Relaxed structures from a DFT study of the etch step (*O)2(*SiF)SiF + F(g) → (*O)(*SiF)SiF2 + *O• (F• breaking the Si-O back bond, from the Si side; O inserted in two of its back bonds) on Si(100)-(2×1), with one F on each dimer atom

They can include metastable forms and reference structures, such as a clean host or a free molecule. Learned potentials proposed many of the starting structures, and made any amorphous part.

A slab (F8H16O2Si56), relaxed in r2SCAN+rVV10 with the first 32 atoms held:
82
Lattice="10.8715 0 0 0 10.8715 0 0 0 22.5" pbc="T T F"
H 0.806 0.806 6.004
H 6.24 0.804 6
H 1.912 1.912 6.004
H 7.35 1.914 6
H 3.523 3.523 6.004
H 8.957 3.522 6
H 4.63 4.63 6.004
H 10.068 4.632 6
H 0.804 6.24 6
H 6.241 6.241 6.004
H 1.914 7.35 6
H 7.348 7.348 6.004
H 3.522 8.957 6
H 8.959 8.959 6.004
H 4.632 10.068 6
H 10.066 10.066 6.004
Si 0 0 6.927
Si 5.436 0 6.927
Si 2.718 2.718 6.927
Si 8.154 2.718 6.927
Si 0 5.436 6.927
Si 5.436 5.436 6.927
Si 2.718 8.154 6.927
Si 8.154 8.154 6.927
Si 4.077 1.359 8.286
Si 9.513 1.359 8.286
Si 1.359 4.077 8.286
Si 6.795 4.077 8.286
Si 4.077 6.795 8.286
Si 9.513 6.795 8.286
Si 1.359 9.513 8.286
Si 6.795 9.513 8.286
Si 8.131 0.023 9.642
Si 5.445 2.708 9.637
Si 10.854 2.735 9.645
Si 8.167 5.42 9.646
Si 2.701 5.453 9.64
Si 0.035 8.118 9.638
Si 5.419 8.171 9.645
Si 2.734 10.858 9.646
Si 1.365 1.37 10.949
Si 4.072 4.082 10.936
Si 6.783 6.789 10.949
Si 9.524 9.501 10.9
Si 6.779 1.375 11.055
Si 9.509 4.074 11.063
Si 1.374 6.78 11.078
Si 4.08 9.516 11.064
Si 8.174 8.155 12.239
Si -0.001 10.852 12.239
Si 2.723 2.746 12.286
Si 5.408 5.431 12.286
Si 5.42 0.028 12.451
Si 8.126 2.734 12.451
Si 0.004 5.419 12.461
Si 2.735 8.149 12.462
Si 9.486 1.233 13.661
Si 4.005 1.425 13.75
Si 1.242 3.858 13.742
Si 6.729 4.149 13.75
Si 9.474 6.848 13.709
Si 4.297 6.912 13.743
Si 6.921 9.54 13.661
Si 1.306 9.551 13.709
Si 2.184 0.476 14.926
Si 0.359 2.054 14.888
Si 7.678 5.97 14.926
Si 6.101 7.795 14.888
Si 10.378 8.648 14.918
Si 8.672 10.354 14.918
Si 5.069 3.085 15.044
O 1.956 4.43 15.114
O 3.729 6.199 15.118
Si 3.438 4.717 15.688
F 2.573 0.103 16.433
F 5.715 2.438 16.361
F 10.862 2.507 16.379
F 8.051 5.58 16.433
F 5.649 8.164 16.379
F 10.768 8.257 16.421
F 8.274 10.752 16.415
F 3.386 4.766 17.258

A slab (F8H16O2Si56), relaxed in r2SCAN+rVV10 with the first 32 atoms held:
82
Lattice="10.8715 0 0 0 10.8715 0 0 0 25" pbc="T T F"
H 0.806 0.806 6.004
H 6.24 0.804 6
H 1.912 1.912 6.004
H 7.35 1.914 6
H 3.523 3.523 6.004
H 8.957 3.522 6
H 4.63 4.63 6.004
H 10.068 4.632 6
H 0.804 6.24 6
H 6.241 6.241 6.004
H 1.914 7.35 6
H 7.348 7.348 6.004
H 3.522 8.957 6
H 8.959 8.959 6.004
H 4.632 10.068 6
H 10.066 10.066 6.004
Si 0 0 6.927
Si 5.436 0 6.927
Si 2.718 2.718 6.927
Si 8.154 2.718 6.927
Si 0 5.436 6.927
Si 5.436 5.436 6.927
Si 2.718 8.154 6.927
Si 8.154 8.154 6.927
Si 4.077 1.359 8.286
Si 9.513 1.359 8.286
Si 1.359 4.077 8.286
Si 6.795 4.077 8.286
Si 4.077 6.795 8.286
Si 9.513 6.795 8.286
Si 1.359 9.513 8.286
Si 6.795 9.513 8.286
Si 8.131 0.023 9.642
Si 5.445 2.708 9.637
Si 10.854 2.735 9.645
Si 8.167 5.42 9.646
Si 2.701 5.453 9.64
Si 0.035 8.118 9.639
Si 5.418 8.171 9.645
Si 2.734 10.859 9.646
Si 1.364 1.37 10.949
Si 4.071 4.082 10.936
Si 6.783 6.789 10.95
Si 9.524 9.501 10.9
Si 6.779 1.375 11.055
Si 9.509 4.074 11.063
Si 1.374 6.78 11.078
Si 4.08 9.516 11.063
Si 8.173 8.155 12.239
Si 10.87 10.851 12.239
Si 2.722 2.746 12.286
Si 5.407 5.431 12.286
Si 5.42 0.028 12.451
Si 8.126 2.734 12.451
Si 0.004 5.419 12.462
Si 2.734 8.15 12.462
Si 9.486 1.233 13.661
Si 1.241 3.857 13.742
Si 6.729 4.149 13.75
Si 9.474 6.848 13.71
Si 4.297 6.913 13.742
Si 6.921 9.54 13.662
Si 1.306 9.551 13.71
Si 4.005 1.426 13.75
Si 2.184 0.476 14.926
Si 0.359 2.053 14.888
Si 7.678 5.97 14.926
Si 6.101 7.795 14.888
Si 10.378 8.648 14.919
Si 8.672 10.354 14.918
Si 5.069 3.086 15.044
O 1.955 4.427 15.116
O 3.727 6.2 15.117
Si 3.437 4.718 15.688
F 2.573 0.104 16.433
F 5.715 2.44 16.362
F 10.862 2.505 16.38
F 8.05 5.58 16.433
F 5.649 8.163 16.379
F 10.768 8.258 16.421
F 8.274 10.752 16.415
F 3.387 4.767 17.258

A slab (F9H16O2Si56), relaxed in r2SCAN+rVV10 with the first 32 atoms held:
83
Lattice="10.8715 0 0 0 10.8715 0 0 0 25" pbc="T T F"
H 0.806 0.806 6.004
H 6.24 0.804 6
H 1.912 1.912 6.004
H 7.35 1.914 6
H 3.523 3.523 6.004
H 8.957 3.522 6
H 4.63 4.63 6.004
H 10.068 4.632 6
H 0.804 6.24 6
H 6.241 6.241 6.004
H 1.914 7.35 6
H 7.348 7.348 6.004
H 3.522 8.957 6
H 8.959 8.959 6.004
H 4.632 10.068 6
H 10.066 10.066 6.004
Si 0 0 6.927
Si 5.436 0 6.927
Si 2.718 2.718 6.927
Si 8.154 2.718 6.927
Si 0 5.436 6.927
Si 5.436 5.436 6.927
Si 2.718 8.154 6.927
Si 8.154 8.154 6.927
Si 4.077 1.359 8.286
Si 9.513 1.359 8.286
Si 1.359 4.077 8.286
Si 6.795 4.077 8.286
Si 4.077 6.795 8.286
Si 9.513 6.795 8.286
Si 1.359 9.513 8.286
Si 6.795 9.513 8.286
Si 8.127 0.03 9.641
Si 5.443 2.714 9.642
Si 10.855 2.732 9.644
Si 2.705 5.448 9.649
Si 8.169 5.417 9.646
Si 0.038 8.114 9.643
Si 5.414 8.17 9.64
Si 2.731 10.861 9.647
Si 6.781 6.789 10.935
Si 9.524 9.505 10.887
Si 1.362 1.37 10.952
Si 4.082 4.088 10.958
Si 6.777 1.383 11.06
Si 9.519 4.074 11.062
Si 1.373 6.775 11.09
Si 4.075 9.514 11.058
Si 8.17 8.148 12.218
Si 10.868 10.842 12.238
Si 2.716 2.747 12.293
Si 5.439 5.438 12.307
Si 5.415 0.025 12.446
Si 8.142 2.736 12.46
Si 10.852 5.422 12.493
Si 2.743 8.146 12.473
Si 6.928 9.535 13.637
Si 9.489 1.222 13.666
Si 3.991 1.406 13.741
Si 9.395 6.83 13.694
Si 1.276 9.518 13.709
Si 1.237 3.855 13.763
Si 6.769 4.161 13.766
Si 4.32 6.917 13.759
Si 2.165 0.451 14.936
Si 0.357 2.04 14.904
Si 10.325 8.598 14.928
Si 8.666 10.342 14.921
Si 5.064 3.073 15.031
Si 6.084 7.872 14.955
O 1.955 4.394 15.142
O 3.683 6.192 15.088
Si 7.312 5.847 15.402
Si 3.445 4.713 15.694
F 5.715 2.398 16.328
F 8.623 5.736 16.311
F 5.498 8.415 16.345
F 2.568 0.076 16.436
F 10.849 2.48 16.394
F 10.752 8.231 16.422
F 8.243 10.74 16.41
F 6.222 5.356 16.511
F 3.388 4.771 17.261

A slab (F9H16O2Si56, net moment 1 μB), relaxed in r2SCAN+rVV10 with the first 32 atoms held:
83
Lattice="10.8715 0 0 0 10.8715 0 0 0 25" pbc="T T F"
H 0.806 0.806 6.004
H 6.24 0.804 6
H 1.912 1.912 6.004
H 7.35 1.914 6
H 3.523 3.523 6.004
H 8.957 3.522 6
H 4.63 4.63 6.004
H 10.068 4.632 6
H 0.804 6.24 6
H 6.241 6.241 6.004
H 1.914 7.35 6
H 7.348 7.348 6.004
H 3.522 8.957 6
H 8.959 8.959 6.004
H 4.632 10.068 6
H 10.066 10.066 6.004
Si 0 0 6.927
Si 5.436 0 6.927
Si 2.718 2.718 6.927
Si 8.154 2.718 6.927
Si 0 5.436 6.927
Si 5.436 5.436 6.927
Si 2.718 8.154 6.927
Si 8.154 8.154 6.927
Si 4.077 1.359 8.286
Si 9.513 1.359 8.286
Si 1.359 4.077 8.286
Si 6.795 4.077 8.286
Si 4.077 6.795 8.286
Si 9.513 6.795 8.286
Si 1.359 9.513 8.286
Si 6.795 9.513 8.286
Si 2.726 0.003 9.639
Si 8.13 0.021 9.647
Si 10.861 2.734 9.649
Si 2.699 5.449 9.64
Si 8.191 5.404 9.648
Si 0.011 8.143 9.625
Si 5.42 8.161 9.642
Si 5.449 2.698 9.652
Si 4.048 4.056 10.948
Si 6.788 6.759 10.928
Si 9.498 9.496 10.926
Si 1.347 1.361 10.966
Si 1.365 6.82 11.03
Si 4.075 9.53 11.029
Si 6.796 1.364 11.081
Si 9.55 4.076 11.088
Si 2.691 2.725 12.324
Si 5.413 5.409 12.262
Si 8.128 8.137 12.251
Si 10.855 10.84 12.261
Si 2.712 8.189 12.407
Si 8.176 2.717 12.474
Si 0.027 5.503 12.451
Si 5.419 10.856 12.45
Si 4.238 6.895 13.586
Si 9.499 1.192 13.726
Si 3.991 1.368 13.741
Si 6.737 4.12 13.723
Si 9.427 6.842 13.724
Si 6.811 9.419 13.718
Si 1.281 9.527 13.722
Si 1.48 4.176 13.752
O 2.618 4.909 14.713
O 0.555 3.417 14.863
Si 7.628 5.927 14.94
Si 10.341 8.626 14.932
Si 8.594 10.294 14.931
Si 2.223 0.397 14.985
Si 5.215 2.903 15.034
Si 5.93 7.65 14.958
Si 0.3 1.847 15.218
Si 3.56 4.316 15.917
F 6.009 2.137 16.2
F 8.027 5.527 16.439
F 5.534 8.081 16.444
F 10.746 8.232 16.431
F 8.217 10.693 16.433
F 2.73 10.784 16.425
F 10.707 1.759 16.731
F 4.12 5.552 16.721
F 2.658 3.473 16.908

A slab (F9H16O2Si56, net moment 1 μB), relaxed in r2SCAN+rVV10 with the first 32 atoms held:
83
Lattice="10.8715 0 0 0 10.8715 0 0 0 25" pbc="T T F"
H 0.806 0.806 6.004
H 6.24 0.804 6
H 1.912 1.912 6.004
H 7.35 1.914 6
H 3.523 3.523 6.004
H 8.958 3.522 6
H 4.63 4.63 6.004
H 10.068 4.632 6
H 0.804 6.24 6
H 6.241 6.241 6.004
H 7.348 7.348 6.004
H 1.914 7.35 6
H 3.522 8.958 6
H 8.959 8.959 6.004
H 4.632 10.068 6
H 10.066 10.066 6.004
Si 0 0 6.927
Si 5.436 0 6.927
Si 2.718 2.718 6.927
Si 8.154 2.718 6.927
Si 0 5.436 6.927
Si 5.436 5.436 6.927
Si 2.718 8.154 6.927
Si 8.154 8.154 6.927
Si 4.077 1.359 8.286
Si 9.513 1.359 8.286
Si 1.359 4.077 8.286
Si 6.795 4.077 8.286
Si 4.077 6.795 8.286
Si 9.513 6.795 8.286
Si 1.359 9.513 8.286
Si 6.795 9.513 8.286
Si 8.135 0.023 9.647
Si 5.462 2.699 9.644
Si 10.864 2.731 9.642
Si 8.152 5.422 9.633
Si 2.701 5.455 9.64
Si 0.021 8.148 9.631
Si 5.416 8.168 9.65
Si 2.742 10.839 9.653
Si 1.371 1.354 10.944
Si 4.083 4.078 10.93
Si 9.524 9.524 10.932
Si 9.498 4.078 11.025
Si 1.369 6.819 11.043
Si 6.78 6.788 10.952
Si 6.805 1.369 11.082
Si 4.077 9.488 11.093
Si 8.151 8.169 12.244
Si 0.015 -0.001 12.277
Si 2.727 2.733 12.269
Si 5.416 5.421 12.296
Si 10.81 5.497 12.364
Si 5.424 0.013 12.459
Si 8.197 2.727 12.463
Si 2.729 8.105 12.509
Si 1.467 4.224 13.528
Si 4.007 1.425 13.745
Si 6.783 4.138 13.724
Si 9.452 6.874 13.711
Si 1.315 9.548 13.736
Si 6.873 9.492 13.704
Si 9.604 1.308 13.756
Si 4.19 6.739 13.819
O 0.908 3.546 14.922
Si 7.677 5.96 14.945
Si 10.369 8.659 14.93
Si 8.665 10.376 14.929
Si 2.268 0.424 14.99
Si 5.258 2.934 15.046
O 3.479 5.748 14.974
Si 6.002 7.722 14.957
Si 0.454 1.999 15.229
Si 4.045 4.676 16.071
F 6.055 2.099 16.164
F 8.11 5.549 16.429
F 5.628 8.183 16.443
F 10.748 8.255 16.433
F 8.271 10.736 16.437
F 2.787 10.812 16.427
F 10.834 1.952 16.735
F 2.838 4.216 16.97
F 5.076 5.429 17.007
